Relaxed surfaces of Fe13Si3Nb8 (P-3m1)

Miller indices refer to the conventional cell with roughly a = 4.8 Å, c = 16.0 Å. A slab's termination, or an adsorbate's site, needn't be the most stable one. Unless it was free, the lattice is the bulk crystal's, which may come from another functional.

A (0001) slab (26 Fe, 16 Nb and 6 Si atoms, net moment 1.4 μB), relaxed in r2SCAN with the first 32 atoms held:
48
Lattice="4.8346 0 0 -2.4173 4.1869 0 0 0 45.2519" pbc="T T F"
Si 0 0 11.888
Nb 0 2.791 12.385
Fe 1.23 0.71 13.882
Fe 3.604 0.71 13.882
Fe 2.417 2.766 13.882
Nb 0 2.791 15.4
Si 0 0 15.867
Nb 2.417 1.396 16.385
Fe 0 1.412 17.877
Fe -1.195 3.481 17.877
Fe 1.195 3.481 17.877
Nb 2.417 1.396 19.414
Fe 0 0 19.878
Nb 0 2.791 20.343
Fe 1.223 0.706 21.88
Fe 3.612 0.706 21.88
Fe 2.417 2.775 21.88
Nb 0 2.791 23.372
Si 0 0 23.889
Nb 2.417 1.396 24.357
Fe 0 1.421 25.875
Fe -1.187 3.477 25.875
Fe 1.187 3.477 25.875
Nb 2.417 1.396 27.372
Si 0 0 27.869
Nb 0 2.791 28.367
Fe 1.23 0.71 29.864
Fe 3.604 0.71 29.864
Fe 2.417 2.766 29.864
Nb 0 2.791 31.382
Si 0 0 31.849
Nb 2.417 1.396 32.367
Nb 0 2.791 7.647
Si 0 0 7.769
Nb 2.417 1.396 8.424
Fe 0 1.405 9.893
Fe -1.201 3.484 9.893
Fe 1.201 3.484 9.893
Nb 2.417 1.396 11.362
Fe 0 1.413 33.863
Fe -1.194 3.481 33.863
Fe 1.194 3.481 33.863
Nb 2.417 1.396 35.348
Fe 0 0 35.866
Nb 0 2.791 36.395
Fe 1.222 0.705 37.825
Fe 3.613 0.705 37.825
Fe 2.417 2.776 37.825

A (0001) slab (52 Fe, 32 Nb and 12 Si atoms, net moment 1.4 μB), relaxed in r2SCAN with the first 70 atoms held:
96
Lattice="4.8346 0 0 0 8.3738 0 0 0 46.7437" pbc="T T F"
Nb 0 2.791 11.867
Nb 2.417 6.978 11.867
Fe 1.23 0.71 13.364
Fe 3.604 0.71 13.364
Fe 2.417 2.766 13.364
Fe 1.187 4.897 13.364
Fe 3.648 4.897 13.364
Fe 0 6.953 13.364
Nb 0 2.791 14.882
Nb 2.417 6.978 14.882
Si 0 0 15.35
Si 2.417 4.187 15.35
Nb 2.417 1.396 15.867
Nb 0 5.583 15.867
Fe 0 1.412 17.359
Fe 1.195 3.481 17.359
Fe 3.64 3.481 17.359
Fe 2.417 5.599 17.359
Fe 1.223 7.668 17.359
Fe 3.612 7.668 17.359
Nb 2.417 1.396 18.897
Nb 0 5.583 18.897
Fe 0 0 19.361
Fe 2.417 4.187 19.361
Nb 0 2.791 19.825
Nb 2.417 6.978 19.825
Fe 1.223 0.706 21.362
Fe 3.612 0.706 21.362
Fe 2.417 2.775 21.362
Fe 1.195 4.893 21.362
Fe 3.64 4.893 21.362
Fe 0 6.962 21.362
Nb 0 2.791 22.854
Nb 2.417 6.978 22.854
Si 0 0 23.372
Si 2.417 4.187 23.372
Nb 2.417 1.396 23.84
Nb 0 5.583 23.84
Fe 0 1.421 25.358
Fe 1.187 3.477 25.358
Fe 3.648 3.477 25.358
Fe 2.417 5.608 25.358
Fe 1.23 7.663 25.358
Fe 3.604 7.663 25.358
Nb 2.417 1.396 26.854
Nb 0 5.583 26.854
Si 0 0 27.352
Si 2.417 4.187 27.352
Nb 0 2.791 27.849
Nb 2.417 6.978 27.849
Fe 1.23 0.71 29.346
Fe 3.604 0.71 29.346
Fe 2.417 2.766 29.346
Fe 1.187 4.897 29.346
Fe 3.648 4.897 29.346
Fe 0 6.953 29.346
Nb 0 2.791 30.864
Nb 2.417 6.978 30.864
Si 0 0 31.332
Si 2.417 4.187 31.332
Nb 2.417 1.396 31.849
Nb 0 5.583 31.849
Fe 0 1.412 33.341
Fe 1.195 3.481 33.341
Fe 3.64 3.481 33.341
Fe 2.417 5.599 33.341
Fe 1.223 7.668 33.341
Fe 3.612 7.668 33.341
Nb 2.417 1.396 34.879
Nb 0 5.583 34.879
Si 0 8.362 7.472
Nb 2.417 1.188 8.07
Nb 0 5.709 8.123
Fe 1.208 3.483 9.311
Fe 3.627 3.483 9.311
Fe 0 1.433 9.38
Fe 2.417 5.58 9.362
Fe 1.233 7.653 9.428
Fe 3.601 7.653 9.428
Nb 2.417 1.408 10.866
Nb 0 5.57 10.897
Si 0 0.005 11.39
Si 2.417 4.182 11.373
Fe 2.417 4.175 35.336
Fe 0 0.004 35.373
Nb 0 2.776 35.823
Nb 2.417 6.989 35.794
Fe 2.417 2.725 37.332
Fe 1.173 4.915 37.284
Fe 3.662 4.915 37.284
Fe 1.215 0.699 37.42
Fe 3.62 0.699 37.42
Fe 0 6.989 37.376
Nb 0 3.008 38.639
Nb 2.417 6.823 38.594
Si 2.417 4.182 39.235
